Relaxed structures from a DFT study of an O vacancy near the interface of amorphous HfO2 on amorphous In3GaZn2O8

They can include metastable forms and reference structures, such as a clean host or a free molecule. Learned potentials proposed many of the starting structures, and made any amorphous part.

A reaction's end (Ga10HHf40In30O159Zn20, charge +1), relaxed in r2SCAN:
260
Lattice="11 0 0 0 11 0 0 0 26.6804" pbc="T T T"
O 4.362 5.702 0.285
In 1.758 9.171 0.256
O 4.288 0.207 0.565
H 6.045 10.939 0.589
O 3.566 8.28 0.664
Ga 0.796 4.059 0.754
O 10.466 5.434 0.935
In 9.406 1.911 0.957
O 6.7 10.337 1.02
O 0.359 7.803 1.144
Zn 4.731 2.008 1.16
O 7.021 5.227 1.393
Zn 6.816 7.244 1.424
O 8.739 7.453 1.671
In 9.839 9.31 1.82
O 0.823 10.252 1.843
O 1.925 5.076 1.938
O 0.407 2.675 1.972
In 3.683 6.51 2.044
In 4.692 9.609 2.044
In 8.858 5.296 2.393
Ga 0.732 6.455 2.414
O 9.132 0.137 2.532
In 1.66 1.054 2.466
Zn 5.912 4.113 2.466
Zn 7.221 0.507 2.559
O 3.376 2.247 2.562
O 6.145 2.234 2.712
O 5.372 7.674 2.718
O 9.032 3.259 2.963
O 2.154 7.357 3.217
O 3.082 10.489 3.173
Zn 2.969 3.945 3.372
O 4.598 5.086 3.449
O 5.752 10.678 3.607
O 10.509 5.942 3.683
Zn 4.337 1.022 3.887
In 1.595 9.197 3.853
O 10.403 9.053 3.953
Zn 7.634 2.542 4.087
In 10.892 3.518 4.08
O 0.573 1.336 4.33
O 7.865 5.677 4.288
In 9.863 0.074 4.59
In 5.743 6.638 4.676
In 9.217 7.408 4.7
O 7.265 8.163 4.83
O 1.789 4.016 4.853
O 7.937 0.75 4.98
In 6.604 9.963 5.42
O 3.45 1.382 5.522
O 3.81 6.944 5.696
O 7.005 3.161 5.801
O 9.746 3.782 5.758
Ga 8.033 4.731 5.949
O 1.846 9.229 5.897
In 1.5 1.226 6.289
In 2.577 5.312 6.292
O 6.274 5.593 6.396
O 4.729 9.728 6.422
O 10.651 0.053 6.551
O 9.829 7.978 6.593
Ga 3.376 8.458 6.647
Ga 4.203 0.439 6.934
Zn 5.443 3.62 6.934
In 7.585 1.467 7.046
Zn 0.28 9.17 7.039
O 7.488 10.384 7.255
O 5.519 1.582 7.447
O 0.971 5.608 7.515
O 3.78 4.265 7.559
O 8.731 5.36 7.573
In 10.547 4.043 7.738
O 2.679 0.332 7.926
O 0.822 2.314 7.961
Ga 9.09 7.107 7.997
O 9.065 2.355 8.133
Zn 6.335 6.095 8.218
O 2.903 8.084 8.39
In 10.287 0.596 8.594
O 6.299 4.093 8.831
O 7.485 7.615 8.796
O 0.483 9.779 8.9
Zn 1.439 6.757 9.031
In 6.998 9.722 9.142
O 10.379 7.063 9.319
Zn 2.097 1.981 9.394
Zn 5.385 1.327 9.461
In 4.296 4.476 9.618
In 2.617 9.839 9.551
O 4.928 10.396 9.63
O 7.258 1.199 9.704
In 7.997 3.401 9.774
O 10.04 4.275 9.843
O 9.04 10.051 9.766
O 3.959 2.458 9.911
O 5.263 6.436 9.861
O 2.629 5.667 10.263
Ga 10.491 8.823 10.296
O 10.424 1.228 10.54
O 1.312 8.022 10.739
O 2.298 0.486 10.765
Ga 9.787 5.943 10.813
In 6.995 7.099 11.035
In 3.738 7.246 11.072
O 1.64 2.987 11.221
O 7.988 5.288 11.179
O 6.619 9.124 11.204
In 8.515 0.594 11.263
O 9.145 7.688 11.373
In 10.592 3.059 11.611
Ga 5.117 10.147 11.597
O 3.502 9.181 11.65
O 8.474 2.713 11.774
Zn 0.75 0.402 11.862
In 3.551 1.939 11.956
O 4.054 4.095 12.09
In 2.025 4.818 12.129
O 10.802 9.713 12.106
O 5.426 0.911 12.247
O 10.864 5.275 12.203
O 5.364 6.799 12.55
In 1.349 8.373 12.809
Zn 8.045 4.242 12.903
In 9.13 8.823 13.137
O 8.071 10.725 13.056
O 10.801 1.526 13.158
O 2.566 6.606 13.23
Ga 4.984 5.13 13.253
O 2.598 0.996 13.581
O 5.2 9.865 13.681
O 6.393 4.117 13.793
O 10.712 7.544 13.91
O 1.224 3.946 13.973
Zn 5.866 8.062 13.997
O 7.716 7.711 14.079
Hf 6.365 0.423 14.215
Zn 3.378 10.371 14.335
O 9.202 4.618 14.402
Hf 10.984 5.624 14.383
Zn 9.77 0.718 14.666
Hf 1.171 2.049 14.678
O 2.236 8.779 14.711
O 4.316 5.295 14.996
O 5.203 1.936 15.08
Hf 3.157 6.985 15.339
O 8.085 0.415 15.411
O 0.474 10.945 15.373
Zn 8.292 6.718 15.565
O 10.42 2.418 15.654
O 4.906 7.981 15.689
Hf 5.813 3.899 15.753
O 1.504 5.928 15.835
O 2.473 2.369 16.204
O 5.849 10.747 16.163
O 10.008 5.967 16.256
O 3.118 10.706 16.298
O 7.48 2.803 16.357
Hf 9.25 3.864 16.39
O 6.949 5.45 16.372
Hf 1.356 9.729 16.629
Hf 4.338 1.195 16.811
O 7.658 7.949 17.052
Hf 5.835 8.943 17.212
Hf 7.804 0.919 17.313
O 4.631 3.433 17.338
O 2.541 7.819 17.316
O 10.822 8.29 17.375
O 0.175 4.114 17.547
Hf 0.661 6.417 17.642
O 9.506 10.661 17.661
Hf 2.056 3.316 17.882
O 9.268 2.07 18.201
O 8.648 4.637 18.181
O 5.932 1.268 18.256
Hf 7.08 6.001 18.337
Hf 9.062 8.788 18.339
O 5.322 7.363 18.418
O 7.255 10.039 18.531
O 1.317 10.64 18.462
O 3.368 1.857 18.647
O 4.522 9.883 18.562
O 2.22 5.182 18.7
O 0.902 2.13 19.079
Hf 10.515 0.547 19.192
Hf 3.581 8.124 19.276
Hf 5.224 2.966 19.381
Hf 10.097 3.66 19.355
O 6.035 4.763 19.374
O 10.709 5.861 19.469
O 8.373 7.145 19.455
O 1.486 7.703 19.728
Hf 2.535 0.612 20.043
O 9.994 9.428 20.059
Hf 5.99 10.751 20.062
O 6.833 2.305 20.4
O 9.823 1.92 20.643
Hf 1.562 5.761 20.609
O 3.65 6.599 20.633
O 4.523 1.024 20.703
O 8.749 4.466 20.662
O 2.788 9.656 20.725
O 0.669 0.148 20.958
O 0.5 3.991 20.984
O 5.253 9.108 20.98
O 4.275 3.645 21.083
Hf 9.363 6.305 21.081
Hf 0.767 9.048 21.197
O 7.481 10.735 21.383
O 2.298 1.885 21.673
Hf 7.524 3.412 21.82
O 0.152 6.951 21.878
Hf 0.302 2.129 22.005
O 8.11 7.58 22.007
Hf 4.417 5.441 22.14
O 6.444 5.101 22.303
O 2.302 5.581 22.501
Hf 8.371 9.488 22.526
Hf 4.101 2.123 22.6
Hf 4.028 9.078 22.569
O 2.051 8.521 22.839
O 10.352 9.385 22.832
O 8.89 5.343 23.008
O 4.246 0.029 23.106
O 6.207 2.248 23.12
O 8.909 2.562 23.138
O 4.911 7.239 23.203
O 0.44 0.763 23.611
O 4.087 4.006 23.586
O 0.423 3.284 23.727
Hf 7.254 6.492 23.67
Hf 1.369 6.818 23.785
O 7.225 8.602 24.026
O 8.625 10.816 24.285
Hf 7.518 1.654 24.434
Hf 9.719 4.177 24.481
O 3.173 1.865 24.55
Hf 10.705 10.246 24.725
O 4.082 9.115 24.754
O 10.956 5.836 24.88
O 5.82 5.68 24.95
O 2.852 6.259 25.006
Hf 3.976 0.084 25.196
O 6.206 0.256 25.244
Hf 1.068 1.942 25.192
O 0.528 8.342 25.241
O 7.988 3.364 25.367
O 8.43 6.241 25.401
Hf 4.582 7.277 25.52
Hf 3.818 4.25 25.556
O 1.95 10.77 25.582
Hf 7.359 9.611 25.748
O 10.677 0.701 26.14
O 10.618 3.249 26.129
O 2.17 3.418 26.335
Zn 6.751 4.556 26.279
Hf 10.047 7.039 26.292
O 9.291 9.135 26.273
O 5.245 3.145 26.41
O 6.252 8.078 26.441

A reaction's end (Ga10HHf40In30O159Zn20, charge +1), relaxed in r2SCAN:
260
Lattice="11 0 0 0 11 0 0 0 26.6804" pbc="T T T"
H 8.083 1.382 0.106
O 4.364 5.686 0.305
In 1.776 9.195 0.26
O 4.141 0.202 0.585
Ga 0.826 4.103 0.73
O 3.565 8.277 0.659
O 10.454 5.472 0.906
In 9.62 1.901 0.993
Zn 4.865 1.91 1.126
O 0.329 7.825 1.15
O 6.834 10.018 1.204
O 7.041 5.34 1.396
Zn 6.856 7.412 1.569
In 9.832 9.367 1.804
O 0.852 10.278 1.839
O 0.516 2.677 1.95
O 1.927 5.097 1.923
In 3.686 6.544 2.047
In 4.791 9.66 1.97
O 8.692 7.579 2.217
O 9.194 0.289 2.431
In 1.785 1.046 2.43
Zn 5.912 4.138 2.38
In 8.861 5.296 2.378
Ga 0.723 6.464 2.412
Zn 7.21 0.427 2.455
O 6.349 2.272 2.486
O 3.499 2.241 2.582
O 9.084 3.208 2.787
O 5.318 7.714 2.786
O 2.13 7.361 3.223
O 3.122 10.462 3.172
Zn 3.01 3.938 3.347
O 4.62 5.08 3.414
O 5.755 10.755 3.635
O 10.525 5.862 3.667
In 1.601 9.214 3.835
O 10.407 9.158 3.935
Zn 4.287 0.96 3.955
Zn 7.667 2.513 3.984
In 10.936 3.534 4.035
O 0.638 1.343 4.293
O 7.848 5.628 4.257
In 9.906 0.149 4.541
In 9.132 7.463 4.522
In 5.699 6.611 4.687
O 1.818 4.03 4.813
O 7.975 0.732 4.913
O 7.188 8.113 4.952
In 6.58 9.962 5.408
O 3.444 1.393 5.575
O 6.99 3.124 5.693
O 9.723 3.674 5.678
O 3.779 6.939 5.702
Ga 8.022 4.694 5.888
O 1.833 9.27 5.882
In 1.496 1.18 6.297
In 2.566 5.297 6.292
O 6.246 5.523 6.377
O 4.711 9.734 6.427
O 10.633 0.062 6.523
O 9.818 7.929 6.464
Ga 3.349 8.468 6.635
Zn 5.442 3.602 6.907
Ga 4.208 0.437 6.983
In 7.599 1.476 6.964
Zn 0.22 9.153 6.977
O 7.489 10.403 7.225
O 5.542 1.586 7.437
O 3.771 4.238 7.545
O 8.744 5.323 7.492
O 0.949 5.57 7.5
In 10.525 4.005 7.696
O 0.809 2.292 7.949
Ga 9.093 7.083 7.895
O 2.671 0.318 7.95
O 9.05 2.342 8.1
Zn 6.34 6.074 8.188
O 2.872 8.073 8.369
In 10.263 0.583 8.58
O 7.496 7.595 8.73
O 6.3 4.083 8.812
O 0.445 9.757 8.848
Zn 1.419 6.74 9.011
In 6.992 9.703 9.105
O 10.351 7.051 9.259
Zn 2.087 1.965 9.388
Zn 5.404 1.335 9.462
In 2.574 9.809 9.55
In 4.291 4.465 9.596
O 4.945 10.402 9.597
O 7.268 1.22 9.721
O 9.018 10.047 9.748
In 7.987 3.375 9.77
O 10.023 4.255 9.812
O 5.261 6.427 9.833
O 3.955 2.445 9.899
O 2.623 5.664 10.245
Ga 10.463 8.805 10.259
O 10.412 1.218 10.526
O 1.279 8.026 10.711
O 2.282 0.468 10.762
Ga 9.777 5.925 10.771
In 6.991 7.08 11.002
In 3.747 7.222 11.074
O 1.633 2.979 11.203
O 7.981 5.271 11.162
O 6.609 9.101 11.172
In 8.511 0.583 11.267
O 9.14 7.671 11.339
In 10.586 3.051 11.601
O 3.502 9.167 11.605
Ga 5.116 10.138 11.567
O 8.478 2.707 11.782
Zn 0.733 0.391 11.859
In 3.542 1.931 11.944
O 4.046 4.089 12.081
In 2.016 4.811 12.113
O 10.779 9.704 12.087
O 5.416 0.899 12.232
O 10.852 5.265 12.176
O 5.37 6.782 12.536
In 1.332 8.362 12.788
Zn 8.04 4.238 12.9
O 8.047 10.699 13.046
In 9.117 8.804 13.113
O 10.799 1.518 13.158
O 2.568 6.607 13.2
Ga 4.974 5.119 13.252
O 2.6 1.001 13.58
O 5.189 9.857 13.666
O 6.388 4.112 13.792
O 10.701 7.528 13.888
O 1.216 3.941 13.957
Zn 5.859 8.055 13.981
O 7.71 7.701 14.075
Hf 6.357 0.415 14.208
Zn 3.371 10.37 14.328
O 9.194 4.611 14.404
Hf 10.972 5.612 14.37
Zn 9.776 0.718 14.677
Hf 1.174 2.046 14.681
O 2.229 8.778 14.688
O 4.31 5.298 14.995
O 5.204 1.932 15.085
Hf 3.147 6.994 15.337
O 8.081 0.43 15.4
O 0.48 10.95 15.379
Zn 8.286 6.716 15.566
O 10.423 2.425 15.66
O 4.903 7.98 15.68
Hf 5.813 3.9 15.757
O 1.494 5.925 15.821
O 2.466 2.371 16.214
O 5.855 10.748 16.162
O 10.005 5.963 16.253
O 3.119 10.709 16.29
O 7.481 2.809 16.37
Hf 9.251 3.868 16.404
O 6.945 5.452 16.382
Hf 1.362 9.735 16.645
Hf 4.342 1.193 16.822
O 7.662 7.947 17.056
Hf 5.835 8.938 17.201
Hf 7.806 0.92 17.311
O 4.643 3.419 17.341
O 2.526 7.823 17.298
O 10.818 8.291 17.375
O 0.164 4.115 17.566
Hf 0.659 6.419 17.633
O 9.504 10.67 17.664
Hf 2.046 3.314 17.894
O 9.263 2.074 18.223
O 8.644 4.647 18.198
O 5.946 1.266 18.275
Hf 7.079 6.01 18.347
Hf 9.063 8.796 18.345
O 5.324 7.373 18.419
O 4.523 9.899 18.538
O 7.257 10.036 18.534
O 1.312 10.662 18.467
O 3.371 1.864 18.659
O 2.211 5.184 18.698
O 0.902 2.14 19.114
Hf 10.508 0.554 19.209
Hf 3.608 8.146 19.318
Hf 5.242 2.966 19.394
Hf 10.081 3.674 19.383
O 6.019 4.776 19.369
O 10.703 5.88 19.48
O 8.358 7.166 19.485
O 1.506 7.722 19.744
O 10.032 9.45 20.032
Hf 2.527 0.636 20.064
Hf 5.974 10.726 20.055
O 6.836 2.321 20.448
Hf 1.563 5.775 20.602
O 3.66 6.583 20.626
O 4.528 1.017 20.71
O 9.813 1.936 20.675
O 8.741 4.48 20.7
O 2.768 9.684 20.736
O 5.184 9.059 20.918
O 0.66 0.171 20.983
O 0.493 4.008 21.006
O 4.292 3.634 21.093
Hf 9.351 6.326 21.104
Hf 0.755 9.065 21.205
O 7.412 10.671 21.43
O 2.307 1.892 21.707
Hf 7.54 3.394 21.887
O 0.153 6.974 21.885
Hf 0.309 2.145 22.024
Hf 4.444 5.437 22.135
O 8.12 7.613 22.07
O 6.465 5.103 22.323
O 2.318 5.579 22.488
Hf 4.136 2.118 22.611
Hf 4.028 9.077 22.577
Hf 8.317 9.516 22.659
O 2.063 8.53 22.841
O 10.32 9.415 22.869
O 8.901 5.359 23.039
O 4.26 0.021 23.107
O 6.225 2.248 23.204
O 8.914 2.558 23.226
O 4.928 7.248 23.19
O 0.412 0.78 23.64
O 4.094 4.006 23.582
Hf 7.258 6.524 23.705
O 0.445 3.283 23.769
Hf 1.417 6.814 23.767
O 7.213 8.614 24.142
O 8.616 10.852 24.403
Hf 9.718 4.182 24.483
Hf 7.507 1.689 24.599
O 3.193 1.861 24.569
Hf 10.706 10.263 24.749
O 4.082 9.106 24.765
O 5.81 5.68 24.947
O 0.007 5.823 24.857
O 2.875 6.252 25.004
Hf 3.997 0.072 25.208
Hf 1.112 1.935 25.2
O 0.547 8.347 25.224
O 6.152 0.257 25.307
O 7.997 3.482 25.389
O 8.47 6.294 25.422
Hf 4.594 7.282 25.545
O 1.926 10.748 25.527
Hf 3.862 4.247 25.556
Hf 7.303 9.66 25.936
O 10.734 0.703 26.222
O 10.595 3.233 26.186
Hf 10.136 7.046 26.213
O 2.172 3.455 26.303
Zn 6.765 4.651 26.306
O 9.295 9.097 26.349
O 5.296 3.145 26.406
O 6.256 8.003 26.486

A reaction's end (Ga10HHf40In30O159Zn20, charge +1), relaxed in r2SCAN:
260
Lattice="11 0 0 0 11 0 0 0 26.6804" pbc="T T T"
O 4.355 5.698 0.287
In 1.772 9.192 0.273
O 4.153 0.19 0.554
In 9.207 2.083 0.554
O 3.573 8.277 0.649
Ga 0.804 4.066 0.777
O 10.434 5.463 0.936
Zn 4.725 1.951 1.114
O 0.362 7.772 1.13
O 6.807 10.022 1.149
O 7.052 5.309 1.383
Zn 6.86 7.379 1.569
O 0.71 10.348 1.682
In 9.874 9.249 1.828
O 1.933 5.092 1.935
O 0.454 2.728 2.025
In 3.685 6.529 2.044
In 4.781 9.646 1.958
Zn 7.122 0.56 2.224
H 9.572 0.76 2.333
O 8.677 7.555 2.275
In 1.634 1.035 2.45
Zn 5.894 4.15 2.375
In 8.851 5.259 2.432
Ga 0.724 6.446 2.435
O 3.376 2.214 2.551
O 6.191 2.274 2.589
O 9.054 0.028 2.708
O 5.323 7.696 2.785
O 9.004 3.228 2.975
O 3.026 10.433 3.119
O 2.144 7.341 3.236
Zn 2.951 3.918 3.359
O 4.581 5.063 3.424
O 5.753 10.758 3.581
O 10.531 5.868 3.702
Zn 4.28 0.975 3.856
Zn 7.601 2.435 4.05
In 1.681 9.148 4.006
O 10.515 9.095 3.981
In 10.867 3.494 4.059
O 0.527 1.276 4.33
O 7.838 5.653 4.298
In 9.143 7.443 4.566
In 5.717 6.602 4.697
In 9.883 10.99 4.78
O 1.795 3.892 4.891
O 7.979 0.719 5.038
O 7.193 8.128 4.974
In 6.574 9.989 5.385
O 3.438 1.354 5.496
O 7.001 3.101 5.764
O 9.749 3.746 5.764
O 3.809 6.881 5.773
Ga 8.022 4.678 5.908
O 1.881 9.075 6.036
In 1.506 1.395 6.276
In 2.561 5.243 6.307
O 6.228 5.491 6.38
O 4.709 9.711 6.425
O 9.801 8.01 6.499
O 10.759 0.05 6.643
Ga 3.444 8.382 6.76
Ga 4.178 0.423 6.921
Zn 5.428 3.585 6.896
In 7.572 1.459 7.073
Zn 0.276 9.121 7.095
O 7.465 10.374 7.246
O 5.5 1.555 7.439
O 8.689 5.381 7.526
O 0.952 5.628 7.499
O 3.747 4.165 7.561
In 10.504 4.071 7.74
O 2.649 0.398 7.903
Ga 9.059 7.147 7.91
O 0.818 2.386 7.975
O 9.066 2.338 8.148
Zn 6.445 6.021 8.184
In 10.313 0.599 8.633
O 3.016 8.079 8.553
O 6.323 4.019 8.806
O 7.479 7.626 8.762
O 0.516 9.747 8.945
Zn 1.353 6.702 9.064
In 7.004 9.723 9.135
O 10.316 7.069 9.262
Zn 2.075 2.072 9.421
Zn 5.383 1.319 9.457
In 2.62 9.967 9.511
In 4.337 4.438 9.602
O 4.883 10.4 9.62
O 7.254 1.156 9.709
In 8.003 3.374 9.797
O 10.025 4.282 9.838
O 5.334 6.365 9.788
O 9.057 10.051 9.761
O 3.964 2.444 9.926
O 2.668 5.649 10.203
Ga 10.484 8.793 10.31
O 10.427 1.25 10.56
In 3.755 7.366 10.669
O 2.272 0.542 10.778
Ga 9.77 5.952 10.794
O 1.213 7.857 10.772
In 6.978 7.091 11.052
O 1.63 3.032 11.204
O 7.976 5.285 11.171
O 6.554 9.104 11.153
In 8.528 0.587 11.272
O 9.126 7.69 11.362
O 3.428 9.157 11.593
Ga 5.067 10.136 11.594
In 10.594 3.083 11.655
O 8.47 2.708 11.79
Zn 0.74 0.396 11.886
In 3.545 1.963 11.973
O 4.043 4.098 12.084
In 2.034 4.872 12.083
O 10.816 9.699 12.096
O 5.408 0.903 12.23
O 10.853 5.285 12.182
O 5.24 6.84 12.468
In 1.368 8.35 12.796
Zn 8.08 4.27 12.911
O 8.034 10.674 13.028
In 9.13 8.807 13.143
O 10.781 1.519 13.168
Ga 4.976 5.171 13.207
O 2.281 6.501 13.427
O 2.594 0.992 13.576
O 5.164 9.851 13.636
O 6.403 4.183 13.754
O 1.212 3.915 13.93
O 10.689 7.584 13.943
O 7.67 7.658 14.004
Zn 5.816 8.037 13.956
Hf 6.354 0.408 14.182
Zn 3.371 10.369 14.339
O 9.264 4.638 14.383
Hf 0.073 5.664 14.372
Zn 9.781 0.718 14.699
Hf 1.174 2.055 14.67
O 2.248 8.776 14.712
O 5.228 1.954 15.041
O 4.332 5.316 14.966
O 8.073 0.434 15.379
Hf 3.136 6.963 15.366
O 0.479 10.938 15.359
Zn 8.309 6.729 15.52
O 10.434 2.414 15.676
Hf 5.836 3.924 15.712
O 4.896 7.983 15.674
O 1.538 5.844 15.92
O 5.831 10.74 16.116
O 2.49 2.4 16.18
O 10.035 5.994 16.239
O 7.506 2.831 16.325
O 3.117 10.731 16.29
Hf 9.278 3.896 16.364
O 6.966 5.47 16.352
Hf 1.365 9.727 16.611
Hf 4.34 1.228 16.767
O 7.664 7.975 17.01
Hf 5.831 8.949 17.182
Hf 7.808 0.949 17.286
O 4.667 3.455 17.306
O 2.538 7.825 17.313
O 10.827 8.308 17.357
O 0.158 4.124 17.557
O 9.505 10.679 17.62
Hf 0.652 6.438 17.655
Hf 2.039 3.337 17.86
O 5.928 1.276 18.205
O 9.257 2.075 18.206
O 8.654 4.653 18.164
Hf 7.084 6.008 18.318
Hf 9.059 8.81 18.305
O 5.332 7.363 18.398
O 1.324 10.655 18.435
O 4.531 9.886 18.546
O 7.263 10.061 18.523
O 3.373 1.889 18.618
O 2.225 5.176 18.713
O 0.902 2.139 19.065
Hf 10.516 0.552 19.165
Hf 5.23 2.962 19.342
Hf 10.083 3.67 19.348
Hf 3.603 8.133 19.276
O 6.074 4.749 19.374
O 8.369 7.168 19.436
O 10.704 5.874 19.47
O 1.494 7.708 19.712
Hf 2.545 0.615 19.999
O 10.027 9.454 20.002
Hf 6.005 10.755 20.056
O 6.841 2.25 20.349
O 9.822 1.92 20.636
Hf 1.563 5.77 20.597
O 3.662 6.604 20.632
O 4.525 1.019 20.67
O 8.747 4.484 20.665
O 2.788 9.662 20.702
O 0.685 0.163 20.927
O 5.24 9.098 20.944
O 0.5 4.002 20.969
O 4.333 3.64 21.078
Hf 9.353 6.336 21.071
Hf 0.767 9.063 21.164
O 7.421 10.719 21.474
O 2.318 1.909 21.62
Hf 7.489 3.399 21.762
O 0.155 6.975 21.863
Hf 0.33 2.138 21.954
O 8.086 7.602 22.011
Hf 4.436 5.437 22.132
O 6.461 5.104 22.298
O 2.313 5.57 22.479
Hf 4.099 2.116 22.581
Hf 4.043 9.077 22.553
Hf 8.336 9.486 22.618
O 2.064 8.54 22.819
O 10.339 9.412 22.812
O 8.914 5.396 22.995
O 4.243 0.023 23.088
O 6.187 2.234 23.079
O 8.85 2.609 23.121
O 4.947 7.24 23.189
O 0.512 0.766 23.544
O 4.083 3.998 23.573
O 0.389 3.279 23.701
Hf 7.254 6.5 23.677
Hf 1.418 6.828 23.751
O 7.267 8.563 24.131
O 8.63 10.811 24.344
Hf 7.482 1.6 24.389
Hf 9.681 4.192 24.43
O 3.177 1.858 24.545
Hf 10.791 10.273 24.665
O 0.005 5.816 24.811
O 4.109 9.105 24.75
O 5.826 5.65 24.935
O 2.883 6.253 24.981
Hf 1.079 1.981 25.146
Hf 3.976 0.069 25.194
O 0.548 8.329 25.213
O 6.18 0.259 25.265
O 8.012 3.27 25.43
O 8.488 6.109 25.413
Hf 4.608 7.272 25.533
O 1.899 10.732 25.51
Hf 3.833 4.252 25.551
Hf 7.325 9.623 25.912
O 10.631 0.791 26
O 10.619 3.327 26.123
Hf 10.138 6.994 26.199
O 2.161 3.435 26.317
Zn 6.787 4.598 26.28
O 5.261 3.169 26.431
O 9.271 9.011 26.371
O 6.289 7.964 26.47
